Relaxed surfaces of NbK4B3N6 (Im-3m)

Miller indices refer to the conventional cell with roughly a = 7.3 Å. A slab's termination, or an adsorbate's site, needn't be the most stable one. Unless it was free, the lattice is the bulk crystal's, which may come from another functional.

A (211) slab (12 B, 16 K, 24 N and 4 Nb atoms), relaxed in r2SCAN with the first 18 atoms held:
56
Lattice="6.2916 0 0 0 10.2742 0 0 0 27.4236" pbc="T T F"
Nb 2.097 0 12.229
K 5.243 0 12.229
B 2.097 5.137 12.229
K 5.243 5.137 12.229
N 0.79 1.601 13.153
N 0.79 8.673 13.153
N 2.887 5.137 13.346
B 0 2.569 13.712
K 3.146 2.569 13.712
B 0 7.706 13.712
K 3.146 7.706 13.712
N 3.405 0 14.078
N 5.502 3.536 14.27
N 5.502 6.738 14.27
K 1.049 0 15.195
B 4.194 0 15.195
K 1.049 5.137 15.195
Nb 4.194 5.137 15.195
K 5.329 2.235 7.062
B 1.825 3.642 7.071
K 3.391 5.98 7.548
N 0.964 4.272 7.818
N 6.114 0.051 8.256
K 3.493 10.043 8.837
B 0.41 0.011 9.411
N 5.265 6.178 9.484
Nb 0.038 4.701 9.603
N 4.392 7.17 9.649
K 1.623 2.433 9.919
N 5.163 3.21 10.052
N 1.08 0.018 10.608
K 0.853 7.689 10.594
B 4.33 2.341 10.702
B 3.889 7.902 10.66
N 1.377 5.025 11.062
N 3.487 1.508 11.27
N 3.252 8.798 11.36
N 3.04 3.661 16.064
N 2.805 6.645 16.153
N 4.914 10.162 16.361
B 1.962 7.478 16.721
K 5.439 2.552 16.83
B 2.403 2.764 16.764
N 5.212 5.155 16.815
N 1.128 8.347 17.371
K 4.669 7.57 17.504
N 1.899 2.033 17.775
Nb 6.253 9.838 17.821
N 1.027 1.041 17.94
B 5.882 5.148 18.012
K 2.799 4.906 18.587
N 0.178 5.188 19.168
N 5.328 9.409 19.606
K 2.9 0.843 19.875
K 0.963 7.372 20.361
B 4.467 8.779 20.353

A (211) slab (12 B, 16 K, 24 N and 4 Nb atoms), relaxed in r2SCAN with the first 20 atoms held:
56
Lattice="6.2916 0 0 0 10.2742 0 0 0 27.0575" pbc="T T F"
N 1.308 3.536 11.304
N 1.308 6.738 11.304
B 0 0 12.229
K 3.146 0 12.229
Nb 0 5.137 12.229
K 3.146 5.137 12.229
N 4.984 3.536 13.153
N 4.984 6.738 13.153
N 0.79 0 13.346
K 1.049 2.569 13.712
B 4.194 2.569 13.712
K 1.049 7.706 13.712
B 4.194 7.706 13.712
N 1.308 5.137 14.078
N 3.405 1.601 14.27
N 3.405 8.673 14.27
Nb 2.097 0 15.195
K 5.243 0 15.195
B 2.097 5.137 15.195
K 5.243 5.137 15.195
K 2.857 2.897 7.38
K 2.857 7.377 7.38
B 5.753 2.119 7.648
B 5.753 8.156 7.648
N 4.906 1.336 8.25
N 4.906 8.939 8.25
N 3.544 5.137 8.583
K 0.998 0 8.69
K 0.854 5.137 8.786
Nb 4.092 0 9.632
B 4.356 5.137 9.586
N 2.763 1.55 10.128
N 2.763 8.724 10.128
K 5.224 2.616 10.632
K 5.224 7.658 10.632
B 2.021 2.57 10.7
N 5.226 5.137 10.655
B 2.021 7.704 10.7
N 5.495 0 11.073
N 0.771 1.601 16.218
N 0.771 8.673 16.218
N 2.874 5.137 16.348
N 3.089 0 16.769
B 0.057 2.562 16.787
B 0.057 7.712 16.787
K 2.984 2.501 17.407
N 5.653 3.576 17.409
N 5.653 6.699 17.409
K 2.984 7.774 17.407
Nb 4.404 5.137 17.586
B 3.686 0 18.008
K 0.491 0 18.672
N 4.18 0 19.194
N 3.541 4.526 19.419
K 0.794 5.137 19.415
N 3.541 5.749 19.419

A (310) slab (15 B, 20 K, 30 N and 5 Nb atoms), relaxed in r2SCAN with the first 20 atoms held:
70
Lattice="7.265 0 0 -3.6325 11.4869 0 0 0 27.0469" pbc="T T F"
N 3.632 11.338 11.942
B 0 1.149 12.375
B 3.632 1.149 12.375
K -1.816 6.892 12.375
K 1.816 6.892 12.375
N 0 2.446 12.807
N 3.632 8.473 13.375
Nb 0 4.595 13.523
N 2.265 4.595 13.523
B 3.632 4.595 13.523
N 5 4.595 13.523
K -1.816 10.338 13.523
K 1.816 10.338 13.523
N 3.632 0.716 13.672
N 0 6.743 14.24
K 1.816 2.297 14.672
K 5.449 2.297 14.672
B 0 8.041 14.672
B 3.632 8.041 14.672
N 0 9.338 15.105
K -1.331 4.553 7.391
B 0.093 11.2 7.381
N 3.792 0.951 7.8
K 1.749 7.878 8.244
K -1.512 8.236 8.316
B 0.256 2.425 8.803
N 6.224 2.426 8.82
N 1.633 2.423 8.871
Nb 3.47 2.389 9.132
N -0.063 6.105 9.106
N 3.772 4.391 9.226
N 3.662 9.569 9.2
K 5.603 0.008 9.686
B 3.71 5.669 9.687
K -1.856 11.374 9.768
N 3.648 6.901 10.197
B -0.037 5.696 10.343
Nb 3.553 8.915 10.804
N 1.454 9.062 10.931
N -1.248 9.076 10.987
B 0.09 9.078 10.954
N 3.62 1.566 11.062
K 5.514 3.447 11.121
K 1.864 3.637 11.178
N -0.014 5.25 11.64
N -0.005 3.932 15.415
Nb -0.151 11.446 15.803
K 1.682 5.7 15.907
B -3.424 11.447 15.943
N -2.038 11.452 15.935
K -1.554 5.823 16.006
N 3.635 7.515 15.994
N 2.539 11.428 15.963
N 3.689 1.963 16.566
B -0.014 3.555 16.724
B 3.729 3.224 16.966
K 1.836 9.173 17.194
N 3.71 4.499 17.425
K -1.851 9.167 17.398
Nb 3.602 6.449 17.724
N 0.04 10.943 17.824
N -0.03 3.28 17.999
K 5.748 1.173 18.312
N -2.032 6.829 18.625
N 1.905 6.841 18.622
K 1.943 1.73 18.673
B 0.564 6.849 18.726
N -0.741 6.966 18.733
B -0.011 10.862 19.118
K 5.822 4.506 19.733

A (321) slab (18 B, 24 K, 36 N and 6 Nb atoms), relaxed in r2SCAN with the first 32 atoms held:
84
Lattice="6.2916 0 0 -2.0972 15.6941 0 0 0 27.2098" pbc="T T F"
K 1.049 3.924 11.663
B 4.194 3.924 11.663
B 0 11.771 11.663
K 3.146 11.771 11.663
N 2.887 0.277 11.903
N -0.79 10.715 12.029
N 3.405 14.224 12.508
B 2.097 1.121 12.634
K 5.243 1.121 12.634
K 1.049 8.968 12.634
Nb 4.194 8.968 12.634
N 4.984 3.712 12.76
N 2.887 7.221 13.239
N 1.308 1.965 13.365
B 2.097 6.166 13.605
K 5.243 6.166 13.605
K 1.049 14.013 13.605
B 4.194 14.013 13.605
N 2.887 10.366 13.845
N 1.308 5.11 13.97
N -0.79 8.619 14.45
Nb 0 3.363 14.576
K 3.146 3.363 14.576
K -1.049 11.21 14.576
B 2.097 11.21 14.576
N -1.308 13.802 14.702
N 4.984 1.616 15.181
N 1.308 12.054 15.307
K 1.049 0.561 15.547
B 4.194 0.561 15.547
B 0 8.408 15.547
K 3.146 8.408 15.547
K 3.728 14.878 7.144
N 2.496 4.709 7.706
B 0.442 14.974 7.65
K 5.184 4.798 7.774
K 1.057 12.015 7.936
N 4.624 11.974 7.949
K 3.28 1.845 8.659
B 3.88 12.598 8.802
N 0.933 14.891 8.846
N 1.721 9.602 8.898
N 0.565 2.702 9.216
K -0.928 9.682 9.229
Nb 1.787 4.398 9.259
B -0.174 1.644 9.598
N 3.11 13.406 9.587
N 0.586 5.963 9.907
K 3.263 6.944 9.903
N 5.339 0.597 9.956
B 2.386 9.517 9.997
Nb 2.078 14.661 10.535
N 3.419 4.134 10.561
K -1.051 14.609 10.556
B -0.124 6.822 10.68
N 3.139 9.281 11.117
N 0.74 12.825 11.27
N -0.871 7.651 11.429
N 4.86 4.797 15.967
Nb 0.241 13.625 16.024
N 1.426 15.146 15.971
N 1.009 3.03 16.155
K 0.927 5.46 16.636
B 4.145 5.589 16.726
N 0.704 8.16 16.712
K 3.235 12.958 17.133
B 1.793 2.787 17.26
N 3.363 6.442 17.52
N 4.153 10.552 17.648
N -0.835 14.364 17.748
K 0.464 10.744 17.902
K 5.228 2.519 17.976
N -0.03 13.317 17.995
Nb 1.885 7.53 18.157
N 2.504 2.563 18.316
B 3.302 9.906 18.367
B -1.743 15.05 18.557
N 5.727 0.022 19.145
N 2.461 9.064 19.087
K 3.103 0.138 19.314
N 0.856 6.344 19.394
K 5.064 8.17 19.537
K 3.072 4.536 19.928
B -0.03 5.504 19.866
